Relaxed structures: P63mc BeO(10-10) on C2/c VS4(11-1)

6 cells of BeO(10-10) on 1 of VS4(11-1), with [1-210] along [1-10]; the film is strained by +4.8% and +0.1% in the plane and −0.9% along its normal. The learned potential PET-MAD placed the film on the substrate, for up to three pairs of terminations. DFT then relaxed up to 6 Å on each side of the interface, with the rest of the substrate held and the rest of the film rigid, and the same atoms of each slab alone.

The interface (84 Be, 84 O, 64 S and 16 V atoms), relaxed in r2SCAN+rVV10:
248
Lattice="8.1908 0 0 0.3857 9.0158 0 0 0 50.4" pbc="T T F"
S 1.699 1.77 6.554
S 8.234 4.47 6.559
S 4.492 8.752 6.585
S 3.173 3.031 7.14
S 5.238 5.632 7.199
S 7.129 3.146 7.624
S 3.028 7.844 7.654
S 7.676 7.788 7.664
V 2.952 1.054 8.434
V 1.176 3.146 8.418
V 7.258 5.567 8.425
V 5.439 7.631 8.447
S 5.195 1.031 9.229
S 1.483 5.374 9.203
S 5.028 5.406 9.202
S 0.947 1.178 9.72
S 7.475 7.574 9.669
S 2.447 2.432 10.286
S 8.229 4.449 10.282
S 4.455 8.747 10.303
S 5.953 3.006 12.113
S 3.532 5.01 12.109
S 1.911 7.703 12.099
S 5.022 6.271 12.65
S 7.114 8.906 12.707
S 0.982 2.04 13.226
S 4.524 2.079 13.191
S 0.79 6.423 13.18
V 6.931 1.88 13.973
V 4.821 4.316 13.971
V 3.043 6.401 13.961
V 0.933 8.836 13.959
S 3.339 8.638 14.741
S 6.882 8.676 14.706
S 7.073 4.293 14.752
S 0.749 1.81 15.225
S 2.841 4.446 15.282
S 5.952 3.013 15.833
S 4.332 5.707 15.823
S 1.911 7.71 15.819
S 3.461 1.954 17.723
S 7.888 6.273 17.737
S 5.467 8.276 17.733
S 6.571 0.521 18.274
S 0.473 3.157 18.331
S 2.339 0.674 18.804
S 2.917 5.306 18.85
S 6.459 5.345 18.815
V 4.592 0.651 19.585
V 2.482 3.087 19.583
V 0.675 5.146 19.597
V 6.756 7.582 19.595
S 0.24 2.927 20.33
S 4.889 2.888 20.365
S 0.818 7.559 20.376
S 2.684 5.077 20.849
S 4.777 7.712 20.907
S 3.46 1.96 21.443
S 6.266 8.973 21.447
S 7.887 6.279 21.457
S 7.047 2.462 23.245
S 1.308 0.422 23.315
S 5.374 5.201 23.273
S 0.352 3.75 23.735
S 2.38 6.348 24.041
S 4.289 3.892 24.367
S 8.436 8.572 24.434
S 4.873 8.53 24.472
V 0.173 1.818 25.097
V 6.573 3.88 25.074
V 4.441 6.313 25.186
V 2.653 8.373 25.237
S 2.416 1.794 25.919
S 6.858 6.125 25.888
S 2.234 6.188 26.063
S 6.435 1.956 26.444
S 4.671 8.286 26.487
S 7.922 3.266 26.869
S 5.46 5.127 26.958
S 1.317 0.543 27.079
O 4.294 2.77 29.433
O 1.751 7.268 29.416
O 4.481 7.278 29.415
O 7.21 7.271 29.427
Be 1.493 1.243 29.52
O 1.559 2.772 29.455
O 7.016 2.76 29.505
Be 4.221 1.267 29.621
Be 1.683 5.769 29.631
Be 4.427 5.769 29.608
Be 7.139 5.77 29.629
Be 6.948 1.256 29.651
Be 2.936 3.344 30.037
Be 0.396 7.854 30.027
Be 3.13 7.859 30.026
Be 5.861 7.856 30.03
O 0.11 0.55 30.078
O 2.846 0.557 30.069
O 5.567 0.554 30.077
Be 0.215 3.339 30.076
Be 5.66 3.347 30.07
O 0.304 5.066 30.079
O 3.041 5.068 30.067
O 5.766 5.069 30.116
Be 0.132 1.129 31.701
Be 2.845 1.131 31.695
Be 5.577 1.129 31.718
O 0.202 2.805 31.71
O 2.929 2.806 31.696
O 5.649 2.802 31.71
Be 0.314 5.641 31.713
Be 3.049 5.641 31.708
Be 5.774 5.64 31.717
O 0.39 7.311 31.69
O 3.119 7.312 31.685
O 5.847 7.315 31.691
O 1.472 0.554 32.424
O 4.196 0.556 32.424
O 6.932 0.557 32.423
Be 1.582 3.353 32.431
Be 4.303 3.354 32.434
Be 7.038 3.353 32.434
O 1.665 5.067 32.422
O 4.39 5.066 32.43
O 7.126 5.066 32.431
Be 1.771 7.863 32.424
Be 4.499 7.864 32.425
Be 7.231 7.863 32.425
Be 1.484 1.118 33.982
Be 4.215 1.118 33.982
Be 6.945 1.118 33.982
O 1.563 2.81 33.986
O 4.293 2.81 33.986
O 7.024 2.81 33.986
Be 1.677 5.626 33.982
Be 4.407 5.626 33.982
Be 7.138 5.626 33.982
O 1.756 7.318 33.986
O 4.486 7.318 33.986
O 7.217 7.318 33.986
O 0.101 0.556 34.745
O 2.832 0.556 34.745
O 5.562 0.556 34.745
Be 0.216 3.372 34.749
Be 2.946 3.372 34.749
Be 5.676 3.372 34.749
O 0.294 5.064 34.745
O 3.024 5.064 34.745
O 5.755 5.064 34.745
Be 0.409 7.88 34.749
Be 3.139 7.88 34.749
Be 5.869 7.88 34.749
Be 0.119 1.118 36.29
Be 2.849 1.118 36.29
Be 5.58 1.118 36.29
O 0.198 2.81 36.294
O 2.928 2.81 36.294
O 5.659 2.81 36.294
Be 0.312 5.626 36.29
Be 3.042 5.626 36.29
Be 5.772 5.626 36.29
O 0.391 7.318 36.294
O 3.121 7.318 36.294
O 5.851 7.318 36.294
O 1.466 0.556 37.053
O 4.197 0.556 37.053
O 6.927 0.556 37.053
Be 1.581 3.372 37.057
Be 4.311 3.372 37.057
Be 7.041 3.372 37.057
O 1.659 5.064 37.053
O 4.39 5.064 37.053
O 7.12 5.064 37.053
Be 1.774 7.88 37.057
Be 4.504 7.88 37.057
Be 7.234 7.88 37.057
Be 1.484 1.118 38.598
Be 4.215 1.118 38.598
Be 6.945 1.118 38.598
O 1.563 2.81 38.602
O 4.293 2.81 38.602
O 7.024 2.81 38.602
Be 1.677 5.626 38.598
Be 4.407 5.626 38.598
Be 7.138 5.626 38.598
O 1.756 7.318 38.602
O 4.486 7.318 38.602
O 7.217 7.318 38.602
O 0.101 0.556 39.361
O 2.832 0.556 39.361
O 5.562 0.556 39.361
Be 0.216 3.372 39.365
Be 2.946 3.372 39.365
Be 5.676 3.372 39.365
O 0.294 5.064 39.361
O 3.024 5.064 39.361
O 5.755 5.064 39.361
Be 0.409 7.88 39.365
Be 3.139 7.88 39.365
Be 5.869 7.88 39.365
Be 0.114 1.101 40.913
Be 2.845 1.101 40.913
Be 5.575 1.101 40.913
O 0.202 2.808 40.917
O 2.932 2.808 40.917
O 5.662 2.808 40.917
Be 0.307 5.609 40.913
Be 3.038 5.609 40.913
Be 5.768 5.609 40.913
O 0.395 7.315 40.917
O 3.125 7.315 40.917
O 5.855 7.315 40.917
O 1.463 0.548 41.645
O 4.193 0.548 41.645
O 6.923 0.548 41.645
Be 1.583 3.385 41.626
Be 4.313 3.385 41.626
Be 7.043 3.385 41.626
O 1.655 5.056 41.645
O 4.386 5.056 41.645
O 7.116 5.056 41.645
Be 1.776 7.893 41.626
Be 4.506 7.893 41.626
Be 7.236 7.893 41.626
Be 1.471 1.09 43.298
Be 4.202 1.09 43.298
Be 6.932 1.09 43.298
O 1.572 2.807 43.256
O 4.302 2.807 43.256
O 7.033 2.807 43.256
Be 1.664 5.598 43.298
Be 4.394 5.598 43.298
Be 7.125 5.598 43.298
O 1.765 7.315 43.256
O 4.495 7.315 43.256
O 7.226 7.315 43.256
Be 0.221 3.518 43.695
Be 2.951 3.518 43.695
Be 5.681 3.518 43.695
Be 0.414 8.026 43.695
Be 3.144 8.026 43.695
Be 5.874 8.026 43.695
O 0.093 0.509 43.898
O 2.823 0.509 43.898
O 5.554 0.509 43.898
O 0.286 5.017 43.898
O 3.016 5.017 43.898
O 5.746 5.017 43.898

The strained slab of P63mc BeO(10-10) alone (84 Be and 84 O atoms), relaxed in r2SCAN+rVV10:
168
Lattice="8.1908 0 0 0.3857 9.0158 0 0 0 28" pbc="T T F"
O 1.557 2.764 6.766
O 4.287 2.764 6.766
O 7.018 2.764 6.766
O 1.75 7.272 6.766
O 4.481 7.272 6.766
O 7.211 7.271 6.766
Be 1.489 1.267 6.96
Be 4.219 1.266 6.96
Be 6.949 1.266 6.96
Be 1.682 5.774 6.96
Be 4.412 5.774 6.96
Be 7.142 5.774 6.96
O 0.11 0.557 7.406
O 2.84 0.557 7.406
O 5.57 0.557 7.406
Be 0.204 3.344 7.358
Be 2.935 3.344 7.358
Be 5.665 3.344 7.358
O 0.303 5.065 7.406
O 3.033 5.065 7.406
O 5.763 5.065 7.406
Be 0.397 7.852 7.358
Be 3.128 7.852 7.358
Be 5.858 7.852 7.358
Be 0.12 1.131 9.039
Be 2.85 1.131 9.039
Be 5.58 1.131 9.039
O 0.195 2.802 9.025
O 2.925 2.802 9.025
O 5.655 2.802 9.025
Be 0.312 5.639 9.039
Be 3.043 5.638 9.039
Be 5.773 5.639 9.039
O 0.387 7.31 9.025
O 3.118 7.31 9.025
O 5.848 7.31 9.025
O 1.468 0.556 9.753
O 4.199 0.555 9.753
O 6.929 0.556 9.753
Be 1.576 3.352 9.754
Be 4.306 3.352 9.754
Be 7.036 3.352 9.754
O 1.661 5.064 9.753
O 4.391 5.064 9.753
O 7.122 5.064 9.753
Be 1.769 7.859 9.754
Be 4.499 7.859 9.754
Be 7.229 7.859 9.754
Be 1.483 1.117 11.309
Be 4.213 1.117 11.309
Be 6.944 1.117 11.309
O 1.562 2.809 11.313
O 4.292 2.809 11.313
O 7.023 2.809 11.313
Be 1.676 5.625 11.309
Be 4.406 5.625 11.309
Be 7.136 5.625 11.309
O 1.755 7.317 11.313
O 4.485 7.317 11.313
O 7.215 7.317 11.313
O 0.1 0.555 12.072
O 2.83 0.555 12.072
O 5.561 0.555 12.072
Be 0.214 3.371 12.075
Be 2.945 3.371 12.075
Be 5.675 3.371 12.075
O 0.293 5.063 12.072
O 3.023 5.063 12.072
O 5.753 5.063 12.072
Be 0.407 7.879 12.075
Be 3.138 7.879 12.075
Be 5.868 7.879 12.075
Be 0.118 1.117 13.617
Be 2.848 1.117 13.617
Be 5.578 1.117 13.617
O 0.197 2.809 13.621
O 2.927 2.809 13.621
O 5.657 2.809 13.621
Be 0.311 5.625 13.617
Be 3.041 5.625 13.617
Be 5.771 5.625 13.617
O 0.39 7.317 13.621
O 3.12 7.317 13.621
O 5.85 7.317 13.621
O 1.465 0.555 14.38
O 4.195 0.555 14.38
O 6.926 0.555 14.38
Be 1.58 3.371 14.383
Be 4.31 3.371 14.383
Be 7.04 3.371 14.383
O 1.658 5.063 14.38
O 4.388 5.063 14.38
O 7.119 5.063 14.38
Be 1.772 7.879 14.383
Be 4.503 7.879 14.383
Be 7.233 7.879 14.383
Be 1.483 1.117 15.925
Be 4.213 1.117 15.925
Be 6.944 1.117 15.925
O 1.562 2.809 15.929
O 4.292 2.809 15.929
O 7.023 2.809 15.929
Be 1.676 5.625 15.925
Be 4.406 5.625 15.925
Be 7.136 5.625 15.925
O 1.755 7.317 15.929
O 4.485 7.317 15.929
O 7.215 7.317 15.929
O 0.1 0.555 16.688
O 2.83 0.555 16.688
O 5.561 0.555 16.688
Be 0.214 3.371 16.692
Be 2.945 3.371 16.692
Be 5.675 3.371 16.692
O 0.293 5.063 16.688
O 3.023 5.063 16.688
O 5.753 5.063 16.688
Be 0.407 7.879 16.692
Be 3.138 7.879 16.692
Be 5.868 7.879 16.692
Be 0.113 1.101 18.24
Be 2.843 1.101 18.24
Be 5.574 1.101 18.24
O 0.201 2.807 18.243
O 2.931 2.807 18.243
O 5.661 2.807 18.243
Be 0.306 5.609 18.24
Be 3.036 5.609 18.24
Be 5.767 5.609 18.24
O 0.394 7.315 18.243
O 3.124 7.315 18.243
O 5.854 7.315 18.243
O 1.461 0.547 18.971
O 4.192 0.547 18.971
O 6.922 0.547 18.971
Be 1.582 3.385 18.953
Be 4.312 3.385 18.953
Be 7.042 3.385 18.953
O 1.654 5.055 18.971
O 4.385 5.055 18.971
O 7.115 5.055 18.971
Be 1.774 7.892 18.953
Be 4.505 7.892 18.953
Be 7.235 7.892 18.953
Be 1.47 1.089 20.625
Be 4.2 1.089 20.625
Be 6.931 1.089 20.625
O 1.571 2.807 20.583
O 4.301 2.807 20.583
O 7.032 2.807 20.583
Be 1.663 5.597 20.625
Be 4.393 5.597 20.625
Be 7.123 5.597 20.625
O 1.764 7.315 20.583
O 4.494 7.315 20.583
O 7.224 7.315 20.583
Be 0.22 3.518 21.022
Be 2.95 3.518 21.022
Be 5.68 3.518 21.022
Be 0.413 8.026 21.022
Be 3.143 8.026 21.022
Be 5.873 8.026 21.022
O 0.092 0.509 21.225
O 2.822 0.509 21.225
O 5.552 0.509 21.225
O 0.285 5.017 21.225
O 3.015 5.017 21.225
O 5.745 5.017 21.225
